Relaxed crystal structures

Rb4HgCl6 (Im-3m), relaxed in r2SCAN+rVV10:
{"group": "Im-3m", "cell": {"a": 9.181}, "sites": [["Rb", "8c", 0.25, 0.25, 0.25], ["Hg", "2a", 0, 0, 0], ["Cl", "12e", 0.2952, 0, 0]]}

RbHgF3 (Pm-3m), relaxed in r2SCAN+rVV10:
{"group": "Pm-3m", "cell": {"a": 4.514}, "sites": [["Rb", "1b", 0.5, 0.5, 0.5], ["Hg", "1a", 0, 0, 0], ["F", "3d", 0.5, 0, 0]]}

Rb2HgO2 (I4/mmm), relaxed in r2SCAN+rVV10:
{"group": "I4/mmm", "cell": {"a": 4.079, "c": 14.206}, "sites": [["Rb", "4e", 0, 0, 0.3325], ["Hg", "2a", 0, 0, 0], ["O", "4e", 0, 0, 0.1383]]}

Rb2HgF4 (I4/mmm), relaxed in r2SCAN+rVV10:
{"group": "I4/mmm", "cell": {"a": 4.544, "c": 13.679}, "sites": [["Rb", "4e", 0, 0, 0.3595], ["Hg", "2a", 0, 0, 0], ["F", "4c", 0, 0.5, 0], ["F", "4e", 0, 0, 0.164]]}

Rb3HgF5 (P63/mcm), relaxed in r2SCAN+rVV10:
{"group": "P6_3/mcm", "cell": {"a": 7.667, "c": 6.699}, "sites": [["Rb", "6g", 0.5661, 0, 0.25], ["Hg", "2b", 0, 0, 0], ["F", "6g", 0.2083, 0, 0.25], ["F", "4d", "1/3", "2/3", 0]]}

RbK2HgF5 (C2/c), relaxed in r2SCAN+rVV10:
{"group": "C2/c", "cell": {"a": 12.761, "b": 7.469, "c": 6.664, "beta": 90.14}, "sites": [["Rb", "4e", 0, 0.4308, 0.25], ["K", "8f", 0.2181, 0.2194, 0.7476], ["Hg", "4a", 0, 0, 0], ["F", "4e", 0, 0.7854, 0.25], ["F", "8f", 0.1094, 0.1017, 0.2646], ["F", "8f", 0.1749, 0.4958, -0.0006]]}

Rb3HgF5 (C2/c), relaxed in r2SCAN+rVV10:
{"group": "C2/c", "cell": {"a": 13.243, "b": 7.666, "c": 6.765, "beta": 91.38}, "sites": [["Rb", "4e", 0, 0.4349, 0.25], ["Rb", "8f", 0.2163, 0.2171, 0.7427], ["Hg", "4a", 0, 0, 0], ["F", "4e", 0, 0.7902, 0.25], ["F", "8f", 0.1047, 0.106, 0.292], ["F", "8f", 0.1671, 0.4895, 0.0001]]}

RbHgF3 (P63/mmc), relaxed in r2SCAN+rVV10:
{"group": "P6_3/mmc", "cell": {"a": 5.99, "c": 6.078}, "sites": [["Rb", "2d", "1/3", "2/3", 0.75], ["Hg", "2a", 0, 0, 0], ["F", "6h", 0.1663, 0.3326, 0.25]]}

RbHgCl3 (P63/mmc), relaxed in r2SCAN+rVV10:
{"group": "P6_3/mmc", "cell": {"a": 7.158, "c": 6.476}, "sites": [["Rb", "2d", "1/3", "2/3", 0.75], ["Hg", "2a", 0, 0, 0], ["Cl", "6h", 0.1718, 0.3436, 0.25]]}

RbHgCl3 (C2/m), relaxed in r2SCAN+rVV10:
{"group": "C2/m", "cell": {"a": 11.632, "b": 7.196, "c": 7.06, "beta": 98.46}, "sites": [["Rb", "4i", 0.3421, 0, 0.2817], ["Hg", "2a", 0, 0, 0], ["Hg", "2c", 0, 0, 0.5], ["Cl", "4i", 0.1749, 0, 0.8572], ["Cl", "8j", 0.0963, 0.2511, 0.3129]]}

RbHgF3 (C2/m), relaxed in r2SCAN+rVV10:
{"group": "C2/m", "cell": {"a": 10.241, "b": 6.031, "c": 6.32, "beta": 102.74}, "sites": [["Rb", "4i", 0.3352, 0, 0.2837], ["Hg", "2a", 0, 0, 0], ["Hg", "2c", 0, 0, 0.5], ["F", "4i", 0.1685, 0, 0.857], ["F", "8j", 0.088, 0.2458, 0.3093]]}

RbHgClF2 (C2/m), relaxed in r2SCAN+rVV10:
{"group": "C2/m", "cell": {"a": 10.115, "b": 6.481, "c": 6.701, "beta": 99.18}, "sites": [["Rb", "4i", 0.3384, 0, 0.3425], ["Hg", "2a", 0, 0, 0], ["Hg", "2c", 0, 0, 0.5], ["Cl", "4i", 0.1999, 0, 0.8615], ["F", "8j", 0.0874, 0.2355, 0.3194]]}
